Relaxed surfaces of YCdPtAu (F-43m)

Miller indices refer to the conventional cell with roughly a = 6.8 Å. A slab's termination, or an adsorbate's site, needn't be the most stable one. Unless it was free, the lattice is the bulk crystal's, which may come from another functional.

A (110) slab (6 Au, 6 Cd, 6 Pt and 6 Y atoms), relaxed in r2SCAN+rVV10 with the first 8 atoms held:
24
Lattice="4.8092 0 0 0 6.8013 0 0 0 27.3231" pbc="T T F"
Y 0 0 12.459
Pt 2.405 1.7 12.459
Cd 0 3.401 12.459
Au 2.405 5.101 12.459
Cd 2.405 0 14.864
Au 0 1.7 14.864
Y 2.405 3.401 14.864
Pt 0 5.101 14.864
Au 2.405 4.584 7.252
Cd 0 3.074 7.456
Y 0 6.492 7.739
Pt 2.405 1.552 7.861
Au 0 1.659 9.994
Y 2.405 3.429 9.952
Cd 2.405 6.745 10.084
Pt 0 5.107 10.17
Pt 2.405 1.706 17.153
Cd 0 3.345 17.24
Au 2.405 5.06 17.329
Y 0 0.029 17.371
Pt 0 4.953 19.462
Y 2.405 3.091 19.584
Cd 2.405 6.475 19.867
Au 0 1.183 20.071

A (111) slab (4 Au, 4 Cd, 4 Pt and 4 Y atoms), relaxed in r2SCAN+rVV10 with the first 6 atoms held:
16
Lattice="4.8092 0 0 -2.4046 4.1649 0 0 0 30.0252" pbc="T T F"
Pt 0 0 12.558
Y 0 2.777 13.54
Au 2.405 1.388 14.522
Cd 0 0 15.503
Pt 0 2.777 16.485
Y 2.405 1.388 17.467
Cd 0 2.777 7.745
Pt 2.405 1.388 8.703
Y 0 0 9.558
Au 0 2.777 10.674
Cd 2.405 1.388 11.575
Au 0 0 18.491
Cd 0 2.777 19.368
Pt 2.405 1.388 20.408
Y 0 0 21.426
Au 0 2.777 22.209

A (331) slab (14 Au, 14 Cd, 14 Pt and 14 Y atoms), relaxed in r2SCAN+rVV10 with the first 22 atoms held:
56
Lattice="9.6184 0 0 2.4046 10.4815 0 0 0 26.2222" pbc="T T F"
Pt 2.405 9.378 11.161
Pt 7.214 9.378 11.161
Y 4.809 7.723 11.551
Y 9.618 7.723 11.551
Au 2.405 6.068 11.941
Au 7.214 6.068 11.941
Cd 4.809 4.413 12.331
Cd 9.618 4.413 12.331
Pt 2.405 2.758 12.721
Pt 7.214 2.758 12.721
Y 4.809 1.103 13.111
Y 9.618 1.103 13.111
Au 4.809 9.93 13.501
Au 9.618 9.93 13.501
Cd 2.405 8.275 13.891
Cd 7.214 8.275 13.891
Pt 4.809 6.62 14.281
Pt 9.618 6.62 14.281
Y 2.405 4.965 14.671
Y 7.214 4.965 14.671
Au 4.809 3.31 15.062
Au 9.618 3.31 15.062
Cd 4.779 3.147 7.792
Pt 2.606 1.355 8.377
Pt 7.147 1.589 8.36
Y 7.416 10.317 8.505
Y 11.841 10.295 8.464
Au 9.647 8.197 8.562
Au 4.796 8.844 8.811
Cd 2.567 7.03 9.153
Cd 7.067 7.062 9.182
Pt 4.801 5.378 9.715
Pt 9.63 5.627 9.743
Y 2.324 3.805 9.926
Y 7.297 3.876 9.967
Au 9.614 2.087 10.19
Au 4.814 2.183 10.457
Cd 2.396 0.497 10.89
Cd 7.217 0.488 10.87
Cd 2.474 1.61 15.44
Cd 7.15 1.555 15.368
Pt 0.035 0.052 15.713
Pt 7.206 10.23 16.069
Y 4.647 8.658 16.239
Y 9.791 8.682 16.252
Au 7.224 7.2 16.609
Cd 4.985 5.416 17.129
Cd 9.505 5.436 17.085
Pt 7.252 3.645 17.155
Pt 2.483 3.874 17.229
Au 2.426 6.73 17.345
Y 4.804 2.104 17.721
Y 9.752 2.178 17.742
Au 7.328 0.568 18.006
Au 2.431 0.408 18.095
Cd 2.412 9.366 18.455

A (311) slab (14 Au, 14 Cd, 14 Pt and 14 Y atoms), relaxed in r2SCAN+rVV10 with the first 22 atoms held:
56
Lattice="8.3298 0 0 2.7766 9.209 0 0 0 29.6546" pbc="T T F"
Pt 6.942 2.93 12.264
Pt 8.33 7.535 12.264
Cd 4.165 3.767 12.777
Cd 5.553 8.372 12.777
Au 0 0 13.289
Au 1.388 4.604 13.289
Y 5.553 0.837 13.802
Y 6.942 5.442 13.802
Pt 2.777 1.674 14.315
Pt 4.165 6.279 14.315
Cd 8.33 2.512 14.827
Cd 9.718 7.116 14.827
Au 5.553 3.349 15.34
Au 6.942 7.953 15.34
Y 2.777 4.186 15.853
Y 4.165 8.79 15.853
Pt 6.942 0.419 16.365
Pt 8.33 5.023 16.365
Cd 4.165 1.256 16.878
Cd 5.553 5.86 16.878
Au 1.388 2.093 17.391
Au 2.777 6.697 17.391
Y 10.984 9.129 8.189
Pt 7.139 5.324 8.403
Pt 5.595 0.843 8.53
Cd 2.887 1.6 8.611
Cd 4.468 6.187 8.601
Au 9.917 6.288 8.746
Au 8.798 3.003 8.766
Y 7.239 7.804 9.598
Y 5.74 3.33 9.703
Pt 2.913 4.126 10.14
Pt 4.397 8.692 10.24
Cd 8.353 4.996 10.847
Cd 6.936 0.438 10.912
Au 4.103 1.218 11.23
Au 5.519 5.92 11.3
Y 1.337 2.104 11.587
Y 2.707 6.711 11.553
Y 8.292 7.646 17.941
Y 6.896 2.854 17.981
Pt 4.191 3.874 18.337
Pt 5.514 8.358 18.385
Cd 9.701 4.599 18.798
Cd 2.785 9.132 18.817
Au 6.815 5.535 19.514
Y 3.117 1.767 19.887
Y 3.981 6.211 20.124
Pt 8.545 2.371 20.304
Au 6.103 0.622 20.367
Pt 9.558 7.064 20.366
Cd 5.846 3.318 20.997
Cd 6.843 7.976 20.984
Au 4.182 9.048 21.218
Y 8.755 4.759 21.668
Au 3.263 3.976 21.924
